Relaxed structures from a DFT study of interstitial Cl in amorphous In-Zn oxide (In:Zn = 2:1)

They can include metastable forms and reference structures, such as a clean host or a free molecule. Learned potentials proposed many of the starting structures, and made any amorphous part.

A periodic cell (ClIn48O96Zn24, charge -1), relaxed in r2SCAN:
169
Lattice="13.0018 0 0 0 13.0018 0 0 0 13.0018" pbc="T T T"
O 4.392 11.329 0.013
O 3.9 4.008 0.108
O 6.775 5.224 0.093
In 8.822 4.729 0.25
O 4.588 7.425 0.333
Zn 2.632 2.708 0.71
Zn 12.568 3.892 0.698
O 7.72 2.814 0.94
O 2.166 6.191 1.057
In 5.661 3.428 1.156
Zn 5.941 6.438 1.337
Zn 0.249 6.702 1.29
O 9.701 12.304 1.297
O 4.361 1.662 1.361
In 2.863 8.235 1.47
O 10.967 3.13 1.6
O 12.045 10.489 1.726
In 10.759 1.111 1.79
In 7.663 12.673 1.772
O 12.931 0.637 1.86
Zn 9.977 10.278 1.884
O 4.614 9.549 1.951
Zn 4.584 11.463 2.121
O 9.321 5.131 2.227
O 12.839 5.11 2.188
O 4.894 5.03 2.506
Cl 7.613 10.216 2.456
O 0.918 8.118 2.556
O 10.362 8.354 2.551
O 2.981 12.377 2.574
O 2.195 3.044 2.673
In 2.796 5.153 2.748
O 6.942 7.33 2.666
O 8.731 1.128 2.884
In 8.41 3.28 3.039
Zn 12.113 12.061 3.106
O 5.974 12.543 3.089
O 3.521 7.32 3.245
In 3.356 1.339 3.283
Zn 0.456 1.884 3.279
O 6.361 3.03 3.288
In 11.199 4.519 3.295
In 12.181 9.057 3.264
In 8.948 6.951 3.389
In 5.342 8.348 3.582
O 10.207 11.13 3.801
O 11.354 0.727 3.962
Zn 6.112 1.358 4.138
O 0.163 10.845 4.16
In 2.107 11.659 4.299
In 5.874 4.855 4.382
O 1.579 0.764 4.509
O 9.891 3.226 4.517
O 12.685 3.287 4.457
O 7.899 5.088 4.451
In 1.882 7.856 4.506
O 2.873 9.742 4.504
In 9.385 12.907 4.525
O 10.579 5.982 4.728
O 2.294 5.647 4.785
O 4.424 1.711 4.99
O 8.762 8.246 5.029
In 6.384 11.524 5.029
O 5.555 6.884 5.191
O 12.828 8.296 5.165
O 7.373 0.5 5.28
O 5.76 9.49 5.331
Zn 9.586 9.939 5.254
In 11.344 2.189 5.719
In 0.881 4.461 5.667
O 4.432 11.928 5.723
In 9.237 4.67 6.032
Zn 11.423 7.143 6.013
O 8.162 11.092 6.032
In 7.149 7.863 6.213
In 0.035 10.236 6.193
O 9.883 0.833 6.343
O 5.092 4.482 6.286
In 3.825 9.984 6.347
In 3.993 6.267 6.508
O 2.736 7.976 6.529
O 11.02 10.583 6.506
O 1.638 11.621 6.463
Zn 4.425 0.678 6.617
In 1.441 0.767 6.613
O 1.669 2.909 6.682
O 0.011 5.967 6.825
O 10.969 3.86 7.042
In 7.929 1.105 7.229
O 8.005 6.069 7.17
O 12.431 0.915 7.269
O 8.05 3.23 7.415
In 10.887 12.359 7.525
O 10.623 7.627 7.67
O 5.96 0.491 7.87
In 6.385 4.751 7.941
In 1.199 7.335 7.946
O 2.99 1.029 8.047
O 7.724 8.816 7.994
O 0.329 9.229 7.959
Zn 8.034 10.791 7.978
O 2.67 5.53 8.074
O 5.271 6.913 8.257
O 4.56 10.19 8.279
In 2.708 3.373 8.404
O 8.924 12.508 8.351
In 12.029 5.019 8.472
O 4.861 3.49 8.892
In 8.924 7.002 8.888
Zn 5.373 11.864 8.949
In 11.537 8.995 9.018
Zn 12.521 1.877 9.068
O 0.402 3.612 9.223
O 11.408 11.245 9.23
In 6.148 8.808 9.406
In 9.025 3.548 9.46
O 10.242 5.302 9.541
In 5.733 1.759 9.578
O 2.38 8.089 9.556
O 10.659 2.055 9.693
O 7.474 4.922 9.7
In 3.722 6.499 9.698
O 12.742 6.753 9.652
Zn 3.268 9.805 9.717
O 6.901 10.892 9.674
O 7.801 1.773 9.833
Zn 9.477 0.521 9.866
In 2.592 0.615 10.145
O 0.467 0.578 10.224
In 0.186 11.447 10.198
O 10.176 8.104 10.336
O 2.3 11.352 10.296
O 4.674 0.09 10.377
O 2.724 2.779 10.445
O 7.48 7.565 10.537
O 4.649 8.948 10.84
O 12.85 9.413 10.777
Zn 1.051 4.02 11.1
O 4.835 5.536 11.056
Zn 4.335 3.655 11.185
O 2.083 5.795 11.178
Zn 6.724 5.869 11.217
In 1.077 7.672 11.199
In 11.193 6.309 11.28
Zn 7.429 11.505 11.473
O 8.858 12.828 11.491
Zn 11.042 2.674 11.615
O 5.699 2.262 11.746
O 9.187 3.337 11.709
O 12.034 4.403 11.834
In 8.873 8.521 11.948
In 7.798 1.728 12.079
O 2.533 0.374 12.365
O 7.295 9.819 12.427
O 0.257 11.623 12.371
O 11.27 0.947 12.548
O 9.51 6.565 12.514
In 2.371 11.193 12.475
Zn 10.317 12.072 12.477
In 4.71 0.455 12.612
Zn 3.502 5.868 12.62
O 10.23 10.069 12.65
O 12.511 7.46 12.676
In 0.37 0.731 12.755
O 0.934 2.791 12.811
O 1.902 9.164 12.817
In 5.322 9.341 12.804
In 12.319 9.653 12.845
O 6.75 12.96 12.937

A periodic cell (ClIn48O96Zn24, charge -1), relaxed in HSE06:
169
Lattice="13.0018 0 0 0 13.0018 0 0 0 13.0018" pbc="T T T"
O 4.375 11.337 0.03
O 3.92 4.014 0.129
O 6.782 5.246 0.07
In 8.803 4.759 0.245
O 4.607 7.444 0.335
Zn 12.562 3.885 0.709
Zn 2.618 2.756 0.75
O 7.679 2.838 0.938
O 2.2 6.193 1.088
In 5.644 3.42 1.198
Zn 5.965 6.443 1.326
Zn 0.284 6.706 1.288
O 9.713 12.307 1.283
O 4.347 1.659 1.379
In 2.89 8.236 1.474
O 10.984 3.106 1.633
In 10.762 1.101 1.742
O 12.03 10.442 1.704
O 12.907 0.586 1.844
In 7.678 12.65 1.76
Zn 9.978 10.252 1.879
O 4.623 9.553 1.961
Zn 4.568 11.47 2.147
O 9.316 5.116 2.221
O 12.783 5.137 2.169
Cl 7.628 10.194 2.358
O 4.93 5.043 2.526
O 0.959 8.12 2.559
O 10.38 8.352 2.596
O 2.232 3.106 2.695
O 6.971 7.327 2.662
O 2.995 12.396 2.661
O 8.739 1.14 2.836
In 2.845 5.173 2.77
In 8.418 3.28 3.023
Zn 12.051 12.019 3.093
O 6.018 12.507 3.097
In 12.22 9.029 3.243
In 3.293 1.379 3.306
O 6.384 3.039 3.316
In 11.194 4.513 3.302
O 3.55 7.348 3.263
Zn 0.282 1.758 3.38
In 8.965 6.948 3.401
In 5.385 8.337 3.564
O 10.155 11.197 3.776
O 11.388 0.768 3.947
Zn 6.099 1.341 4.115
O 0.14 10.832 4.141
In 2.06 11.675 4.334
In 5.908 4.874 4.39
O 1.553 0.787 4.538
O 9.87 3.229 4.525
O 12.662 3.302 4.497
O 7.917 5.117 4.453
In 1.905 7.857 4.515
In 9.398 12.983 4.489
O 2.814 9.768 4.575
O 10.578 5.972 4.731
O 2.288 5.658 4.772
O 4.42 1.672 4.978
O 8.763 8.263 5.017
In 6.39 11.537 5.041
O 12.848 8.284 5.147
O 5.584 6.896 5.206
Zn 9.558 9.984 5.231
O 7.394 0.509 5.259
O 5.773 9.494 5.284
In 0.909 4.458 5.656
In 11.312 2.238 5.77
O 4.465 11.904 5.781
In 9.227 4.683 6.032
Zn 11.452 7.127 6.01
O 8.125 11.083 6.059
In 7.179 7.86 6.208
In 0.02 10.222 6.178
O 9.887 0.832 6.322
O 5.121 4.5 6.279
In 3.888 9.946 6.328
O 11.025 10.625 6.446
In 4.037 6.273 6.534
O 2.769 7.947 6.529
O 1.537 11.675 6.458
Zn 4.42 0.672 6.627
In 1.401 0.79 6.638
O 1.665 2.921 6.701
O 0.029 5.941 6.836
O 10.93 3.892 7.064
In 7.931 1.099 7.203
O 8.011 6.063 7.186
O 12.397 0.951 7.28
O 8.051 3.21 7.423
In 10.89 12.358 7.508
O 10.639 7.63 7.667
O 5.977 0.496 7.872
In 6.396 4.721 7.942
In 1.222 7.313 7.932
O 0.331 9.18 7.915
O 2.97 1.024 8.043
O 7.711 8.801 7.992
Zn 8.028 10.799 7.988
O 2.687 5.512 8.07
O 5.263 6.896 8.283
O 4.567 10.165 8.267
O 8.947 12.533 8.341
In 2.725 3.363 8.403
In 12.02 5.029 8.482
O 4.864 3.456 8.864
In 8.947 7.021 8.871
Zn 5.365 11.856 8.941
In 11.579 8.961 9.024
Zn 12.504 1.883 9.091
O 0.371 3.623 9.236
O 11.459 11.212 9.171
In 6.155 8.801 9.414
In 9.019 3.554 9.475
In 5.731 1.745 9.58
O 10.233 5.312 9.55
O 2.383 8.062 9.553
O 10.637 2.075 9.706
O 7.447 4.874 9.702
In 3.709 6.47 9.694
O 12.741 6.756 9.656
Zn 3.27 9.782 9.695
O 6.903 10.892 9.659
Zn 9.435 0.549 9.871
O 7.784 1.793 9.873
In 2.591 0.613 10.141
O 0.478 0.566 10.204
In 0.191 11.451 10.19
O 10.19 8.106 10.328
O 2.296 11.335 10.276
O 4.661 0.086 10.366
O 2.719 2.778 10.431
O 7.501 7.551 10.506
O 4.668 8.981 10.84
O 12.871 9.413 10.768
O 4.818 5.524 11.049
Zn 1.038 4.024 11.101
Zn 4.325 3.642 11.205
O 2.08 5.803 11.197
Zn 6.71 5.866 11.19
In 1.084 7.672 11.197
In 11.197 6.31 11.286
Zn 7.425 11.505 11.466
O 8.84 12.841 11.5
Zn 11.026 2.686 11.623
O 5.669 2.235 11.736
O 9.174 3.344 11.74
O 12.029 4.412 11.847
In 8.871 8.515 11.921
In 7.765 1.749 12.092
O 2.527 0.345 12.348
O 7.283 9.796 12.379
In 2.375 11.17 12.434
O 0.263 11.609 12.355
O 11.292 0.948 12.533
O 9.523 6.582 12.515
Zn 10.302 12.071 12.463
In 4.694 0.457 12.626
Zn 3.515 5.874 12.628
O 10.225 10.061 12.619
O 12.528 7.472 12.67
In 0.383 0.715 12.763
O 0.931 2.774 12.822
O 1.949 9.15 12.807
In 5.315 9.361 12.805
In 12.3 9.65 12.814
O 6.739 12.975 12.953
